Relaxed structures: Fm-3m SrTe(100) on P-4m2 Ga2AsP(100) [zincblende (110)]

6 cells of SrTe(100) on 6 of Ga2AsP(100), with [011] along [021]; the film is strained by +1.6% and −4.0% in the plane and +0.6% along its normal. The learned potential PET-MAD placed the film on the substrate, for up to three pairs of terminations. DFT then relaxed up to 6 Å on each side of the interface, with the rest of the substrate held and the rest of the film rigid, and the same atoms of each slab alone.

The interface (36 As, 72 Ga, 36 P, 36 Sr and 36 Te atoms), relaxed in r2SCAN+rVV10:
216
Lattice="7.8245 5.5611 0 -7.8245 11.1223 0 0 0 56" pbc="T T F"
As 0 0.17 7.148
As -3.912 5.731 7.148
As 0 5.731 7.148
As 3.912 5.731 7.148
As -3.912 11.292 7.148
As 0 11.292 7.148
Ga -1.956 4.547 7.884
Ga 1.956 4.547 7.884
Ga 5.868 4.547 7.884
Ga -5.869 10.109 7.884
Ga -1.956 10.109 7.884
Ga 1.956 10.108 7.884
Ga 0.007 1.435 9.27
Ga -3.906 6.996 9.27
Ga 0.007 6.996 9.27
Ga 3.919 6.996 9.27
Ga -3.906 12.557 9.27
Ga 0.007 12.557 9.27
P -1.951 2.784 9.417
P 1.961 2.784 9.417
P -5.863 8.345 9.417
P -1.951 8.345 9.417
P 1.962 8.345 9.417
P -1.951 13.906 9.417
As 0.004 0.038 11.31
As -3.908 5.599 11.31
As 0.004 5.599 11.31
As 3.916 5.599 11.31
As -3.908 11.16 11.31
As 0.004 11.16 11.31
Ga -1.952 4.15 11.368
Ga 1.96 4.15 11.368
Ga -5.864 9.711 11.368
Ga -1.952 9.711 11.368
Ga 1.96 9.711 11.368
Ga -1.952 15.273 11.368
Ga 0 1.439 13.295
P -1.956 2.781 13.295
P 1.956 2.781 13.295
Ga -3.912 7 13.295
Ga 0 7 13.295
Ga 3.912 7 13.295
P -5.868 8.342 13.295
P -1.956 8.342 13.295
P 1.956 8.342 13.295
Ga -3.912 12.561 13.295
Ga 0 12.561 13.295
P -1.956 13.903 13.295
As 0 0 15.251
Ga -1.956 4.122 15.251
Ga 1.956 4.122 15.251
As -3.912 5.561 15.251
As 0 5.561 15.251
As 3.912 5.561 15.251
Ga -5.868 9.683 15.251
Ga -1.956 9.683 15.251
Ga 1.956 9.683 15.251
As -3.912 11.122 15.251
As 0 11.122 15.251
Ga -1.956 15.244 15.251
Ga 0 1.439 17.207
P -1.956 2.781 17.207
P 1.956 2.781 17.207
Ga -3.912 7 17.207
Ga 0 7 17.207
Ga 3.912 7 17.207
P -5.868 8.342 17.207
P -1.956 8.342 17.207
P 1.956 8.342 17.207
Ga -3.912 12.561 17.207
Ga 0 12.561 17.207
P -1.956 13.903 17.207
As 0 0 19.163
Ga -1.956 4.122 19.163
Ga 1.956 4.122 19.163
As -3.912 5.561 19.163
As 0 5.561 19.163
As 3.912 5.561 19.163
Ga -5.868 9.683 19.163
Ga -1.956 9.683 19.163
Ga 1.956 9.683 19.163
As -3.912 11.122 19.163
As 0 11.122 19.163
Ga -1.956 15.244 19.163
Ga 0 1.439 21.119
P -1.956 2.781 21.119
P 1.956 2.781 21.119
Ga -3.912 7 21.119
Ga 0 7 21.119
Ga 3.912 7 21.119
P -5.868 8.342 21.119
P -1.956 8.342 21.119
P 1.956 8.342 21.119
Ga -3.912 12.561 21.119
Ga 0 12.561 21.119
P -1.956 13.903 21.119
As 0 0 23.076
Ga -1.956 4.122 23.076
Ga 1.956 4.122 23.076
As -3.912 5.561 23.076
As 0 5.561 23.076
As 3.912 5.561 23.076
Ga -5.868 9.683 23.076
Ga -1.956 9.683 23.076
Ga 1.956 9.683 23.076
As -3.912 11.122 23.076
As 0 11.122 23.076
Ga -1.956 15.244 23.076
Ga 0.021 1.455 25.008
Ga -3.923 7.009 25.035
Ga -0.004 7.002 25.035
Ga 3.888 7.002 25.022
P -1.962 8.347 25.027
P 5.867 8.324 24.984
P -5.867 8.361 25.032
P 1.939 8.357 25.036
Ga 0.005 12.556 25.04
P -1.962 13.887 25.008
P 1.967 2.8 25.05
Ga -3.918 12.538 25.084
Ga -1.972 4.107 26.916
Ga -1.941 15.246 26.935
As 0.016 16.651 26.937
As 3.902 5.521 26.987
As -0.012 5.553 27.019
Ga -2.034 9.627 27.032
Ga -5.816 9.678 27.022
Ga 1.955 9.708 27.001
As -0.051 11.097 27.032
As 3.913 11.101 26.974
Ga 1.932 4.082 27.076
As -3.897 11.167 27.125
Ga -0.049 1.758 28.503
Ga 3.936 7.368 28.498
Ga 0.013 13.001 28.511
Ga -0.04 7.36 28.63
Ga -3.966 7.018 28.879
P -1.955 3.001 28.983
P -5.813 8.461 29.026
P 1.963 8.478 29.039
Ga -3.833 12.797 29.007
P -1.918 14.183 29.016
P 1.91 2.839 29.098
P -2.058 8.425 29.059
Te 3.525 11.49 31.461
Te -3.181 12.327 31.745
Sr -3.741 9.15 31.864
Sr 5.436 4.549 32.023
Te 2.18 5.103 32.119
Sr -1.068 5.431 32.131
Sr 2.757 8.282 32.125
Sr 0.206 12.011 32.112
Sr 1.426 1.852 32.167
Te 0.815 15.275 32.241
Te 6.025 7.752 32.311
Te -0.447 8.753 32.274
Te 5.368 4.515 35.429
Sr 2.143 5.084 35.434
Te -1.155 5.489 35.434
Te -3.745 9.203 35.36
Te 0.18 12.003 35.392
Sr -3.105 12.428 35.443
Te 1.506 1.835 35.473
Sr 6.039 7.781 35.517
Te 2.797 8.352 35.465
Sr -0.483 8.74 35.485
Sr 3.447 11.56 35.479
Sr 0.82 15.269 35.467
Sr 1.477 1.802 38.791
Sr 5.389 4.583 38.791
Te 2.129 5.046 38.791
Sr -1.131 5.509 38.791
Te 6.041 7.827 38.791
Sr 2.781 8.29 38.791
Te -0.479 8.753 38.791
Sr -3.739 9.217 38.791
Te 3.433 11.534 38.791
Sr 0.173 11.997 38.791
Te -3.087 12.461 38.791
Te 0.825 15.241 38.791
Te 1.477 1.802 42.149
Te 5.389 4.583 42.149
Sr 2.129 5.046 42.149
Te -1.131 5.509 42.149
Sr 6.041 7.827 42.149
Te 2.781 8.29 42.149
Sr -0.479 8.753 42.149
Te -3.739 9.217 42.149
Sr 3.433 11.534 42.149
Te 0.173 11.997 42.149
Sr -3.087 12.461 42.149
Sr 0.825 15.241 42.149
Sr 1.484 1.805 45.509
Sr 5.396 4.585 45.509
Te 2.135 5.049 45.464
Sr -1.124 5.512 45.509
Te 6.047 7.83 45.464
Sr 2.788 8.293 45.509
Te -0.473 8.756 45.464
Sr -3.732 9.22 45.509
Te 3.439 11.537 45.464
Sr 0.18 12 45.509
Te -3.081 12.464 45.464
Te 0.831 15.244 45.464
Sr 2.135 5.049 48.73
Sr 6.047 7.829 48.73
Sr -0.473 8.756 48.73
Sr 3.439 11.537 48.73
Sr -3.081 12.464 48.73
Sr 0.831 15.244 48.73
Te 1.483 1.806 48.863
Te 5.395 4.587 48.863
Te -1.125 5.513 48.863
Te 2.787 8.294 48.863
Te -3.734 9.221 48.863
Te 0.179 12.002 48.863

The strained slab of Fm-3m SrTe(100) alone (36 Sr and 36 Te atoms), relaxed in r2SCAN+rVV10:
72
Lattice="7.8245 5.5611 0 -7.8245 11.1223 0 0 0 30.24" pbc="T T F"
Te 2.129 5.051 6.727
Te 6.04 7.833 6.728
Te -0.48 8.76 6.728
Te 3.432 11.54 6.728
Te -3.088 12.468 6.727
Te 0.823 15.248 6.728
Sr 1.477 1.807 6.86
Sr 5.389 4.588 6.861
Sr -1.132 5.514 6.86
Sr 2.78 8.294 6.86
Sr -3.74 9.222 6.86
Sr 0.174 12.003 6.86
Te 1.474 1.806 10.125
Te 5.386 4.586 10.124
Sr 2.126 5.049 10.08
Te -1.135 5.513 10.125
Sr 6.038 7.829 10.079
Te 2.779 8.294 10.125
Sr -0.482 8.757 10.079
Te -3.743 9.221 10.124
Sr 3.43 11.536 10.08
Te 0.17 12.002 10.124
Sr -3.091 12.463 10.079
Sr 0.822 15.244 10.08
Sr 1.47 1.805 13.441
Sr 5.382 4.585 13.441
Te 2.122 5.049 13.441
Sr -1.138 5.512 13.441
Te 6.034 7.829 13.441
Sr 2.774 8.293 13.441
Te -0.486 8.756 13.441
Sr -3.746 9.22 13.441
Te 3.426 11.537 13.441
Sr 0.166 12 13.441
Te -3.094 12.464 13.441
Te 0.818 15.244 13.441
Te 1.47 1.805 16.799
Te 5.382 4.585 16.799
Sr 2.122 5.049 16.799
Te -1.138 5.512 16.799
Sr 6.034 7.829 16.799
Te 2.774 8.293 16.799
Sr -0.486 8.756 16.799
Te -3.746 9.22 16.799
Sr 3.426 11.537 16.799
Te 0.166 12 16.799
Sr -3.094 12.464 16.799
Sr 0.818 15.244 16.799
Te 2.128 5.052 20.114
Te 6.04 7.832 20.114
Te -0.48 8.759 20.114
Te 3.432 11.54 20.114
Te -3.089 12.467 20.114
Te 0.824 15.247 20.114
Sr 1.477 1.807 20.159
Sr 5.389 4.588 20.159
Sr -1.131 5.515 20.159
Sr 2.781 8.295 20.159
Sr -3.74 9.222 20.159
Sr 0.173 12.003 20.159
Sr 2.128 5.051 23.38
Sr 6.04 7.832 23.38
Sr -0.48 8.759 23.38
Sr 3.432 11.539 23.38
Sr -3.088 12.466 23.38
Sr 0.824 15.247 23.38
Te 1.476 1.809 23.513
Te 5.388 4.589 23.513
Te -1.133 5.516 23.513
Te 2.78 8.297 23.513
Te -3.741 9.224 23.513
Te 0.172 12.004 23.513

The interface (36 As, 72 Ga, 36 P, 36 Sr and 36 Te atoms), relaxed in r2SCAN+rVV10:
216
Lattice="7.8245 5.5611 0 -7.8245 11.1223 0 0 0 56" pbc="T T F"
P -1.956 2.947 7.064
P 1.956 2.947 7.064
P -5.868 8.508 7.064
P -1.956 8.508 7.064
P 1.956 8.508 7.064
P -1.956 14.069 7.064
Ga -0.001 1.808 7.605
Ga -3.914 7.369 7.605
Ga -0.001 7.369 7.605
Ga 3.911 7.369 7.605
Ga -3.914 12.93 7.605
Ga -0.001 12.93 7.605
Ga -1.951 4.116 9.132
Ga 1.962 4.116 9.132
Ga -5.863 9.678 9.132
Ga -1.951 9.678 9.132
Ga 1.962 9.678 9.132
Ga -1.951 15.239 9.132
As 0.005 5.553 9.175
As 3.917 5.553 9.175
As -3.907 11.114 9.175
As 0.005 11.114 9.175
As 3.917 11.114 9.175
As 0.005 16.675 9.175
Ga 0.002 1.444 11.146
P -1.955 2.796 11.132
P 1.958 2.796 11.132
Ga -3.911 7.005 11.146
Ga 0.002 7.005 11.146
Ga 3.914 7.005 11.146
P -5.867 8.357 11.132
P -1.955 8.357 11.132
P 1.958 8.357 11.132
Ga -3.91 12.566 11.146
Ga 0.002 12.566 11.146
P -1.955 13.918 11.132
As 0 0 13.093
Ga -1.956 4.122 13.093
Ga 1.956 4.122 13.093
As -3.912 5.561 13.093
As 0 5.561 13.093
As 3.912 5.561 13.093
Ga -5.868 9.683 13.093
Ga -1.956 9.683 13.093
Ga 1.956 9.683 13.093
As -3.912 11.122 13.093
As 0 11.122 13.093
Ga -1.956 15.244 13.093
Ga 0 1.439 15.049
P -1.956 2.781 15.049
P 1.956 2.781 15.049
Ga -3.912 7 15.049
Ga 0 7 15.049
Ga 3.912 7 15.049
P -5.868 8.342 15.049
P -1.956 8.342 15.049
P 1.956 8.342 15.049
Ga -3.912 12.561 15.049
Ga 0 12.561 15.049
P -1.956 13.903 15.049
As 0 0 17.005
Ga -1.956 4.122 17.005
Ga 1.956 4.122 17.005
As -3.912 5.561 17.005
As 0 5.561 17.005
As 3.912 5.561 17.005
Ga -5.868 9.683 17.005
Ga -1.956 9.683 17.005
Ga 1.956 9.683 17.005
As -3.912 11.122 17.005
As 0 11.122 17.005
Ga -1.956 15.244 17.005
Ga 0 1.439 18.962
P -1.956 2.781 18.962
P 1.956 2.781 18.962
Ga -3.912 7 18.962
Ga 0 7 18.962
Ga 3.912 7 18.962
P -5.868 8.342 18.962
P -1.956 8.342 18.962
P 1.956 8.342 18.962
Ga -3.912 12.561 18.962
Ga 0 12.561 18.962
P -1.956 13.903 18.962
As 0 0 20.918
Ga -1.956 4.122 20.918
Ga 1.956 4.122 20.918
As -3.912 5.561 20.918
As 0 5.561 20.918
As 3.912 5.561 20.918
Ga -5.868 9.683 20.918
Ga -1.956 9.683 20.918
Ga 1.956 9.683 20.918
As -3.912 11.122 20.918
As 0 11.122 20.918
Ga -1.956 15.244 20.918
Ga 0 1.439 22.874
P -1.956 2.781 22.874
P 1.956 2.781 22.874
Ga -3.912 7 22.874
Ga 0 7 22.874
Ga 3.912 7 22.874
P -5.868 8.342 22.874
P -1.956 8.342 22.874
P 1.956 8.342 22.874
Ga -3.912 12.561 22.874
Ga 0 12.561 22.874
P -1.956 13.903 22.874
Ga -1.94 4.141 24.792
Ga 1.956 4.122 24.849
As -3.913 5.564 24.831
Ga -5.881 9.71 24.786
Ga -1.953 9.706 24.793
Ga 1.944 9.692 24.811
As -3.912 11.146 24.845
Ga -1.956 15.261 24.812
As -0.006 0.038 24.868
As 0.013 5.589 24.858
As 3.906 5.576 24.854
As -0.006 11.156 24.873
P -1.952 8.328 26.73
P 5.864 8.328 26.735
P 1.952 13.864 26.71
P 1.969 2.814 26.843
Ga -3.901 6.989 26.814
P 1.952 8.331 26.779
P -1.984 13.911 26.796
Ga 0.037 1.462 26.883
Ga -0.006 6.954 26.904
Ga 3.908 6.984 26.86
Ga -3.957 12.539 26.865
Ga -0.022 12.563 26.9
Ga -1.961 4.548 28.216
Ga -5.864 10.058 28.2
Ga 5.863 4.572 28.318
Ga -1.992 10.041 28.294
Ga 1.981 10.092 28.311
Ga 1.977 4.288 28.726
As -3.89 5.789 28.946
As 0.047 0.144 28.977
As -0.016 5.671 29.002
As 3.901 5.771 28.973
As -0.027 11.229 29.007
As -3.944 11.263 28.976
Te 2.232 3.386 31.391
Sr -6.233 11.301 32.041
Sr 2.936 6.688 32.105
Te 0.985 13.679 32.085
Sr -1.016 3.96 32.19
Sr -3.6 7.572 32.19
Te 3.541 9.871 32.222
Sr -2.268 14.089 32.226
Te 6.165 6.239 32.297
Te -0.339 7.22 32.305
Sr 0.294 10.439 32.263
Te -2.937 10.841 32.334
Te -0.969 3.932 35.508
Sr 6.174 6.245 35.535
Te 2.901 6.652 35.503
Sr -0.349 7.197 35.549
Te -3.624 7.599 35.541
Sr 3.561 9.916 35.527
Te -6.207 11.376 35.475
Sr 0.968 13.685 35.475
Te -2.332 14.114 35.51
Sr 2.254 3.454 35.591
Te 0.32 10.447 35.577
Sr -2.957 10.844 35.564
Te 2.26 3.459 38.872
Sr -1 3.922 38.872
Te 6.173 6.239 38.872
Sr 2.912 6.703 38.872
Te -0.348 7.166 38.872
Sr -3.608 7.63 38.872
Te 3.564 9.947 38.872
Sr 0.304 10.41 38.872
Te -2.956 10.874 38.872
Sr -6.216 11.337 38.872
Te 0.956 13.654 38.872
Sr -2.304 14.118 38.872
Sr 2.26 3.459 42.231
Te -1 3.922 42.231
Sr 6.173 6.239 42.231
Te 2.912 6.703 42.231
Sr -0.348 7.166 42.231
Te -3.608 7.63 42.231
Sr 3.564 9.947 42.231
Te 0.304 10.41 42.231
Sr -2.956 10.874 42.231
Te -6.216 11.337 42.231
Sr 0.956 13.654 42.231
Te -2.304 14.118 42.231
Te 2.266 3.462 45.545
Te 6.178 6.242 45.545
Te -0.342 7.169 45.545
Te 3.57 9.95 45.545
Te -2.95 10.877 45.545
Te 0.962 13.657 45.545
Sr -0.993 3.925 45.591
Sr 2.919 6.706 45.591
Sr -3.601 7.632 45.591
Sr 0.311 10.413 45.591
Sr -6.209 11.34 45.591
Sr -2.297 14.12 45.591
Sr 2.266 3.462 48.812
Sr 6.178 6.242 48.812
Sr -0.342 7.169 48.812
Sr 3.57 9.95 48.812
Sr -2.95 10.877 48.812
Sr 0.962 13.657 48.812
Te -0.994 3.927 48.945
Te 2.918 6.707 48.945
Te -3.602 7.634 48.945
Te 0.31 10.414 48.945
Te -6.21 11.341 48.945
Te -2.298 14.122 48.945
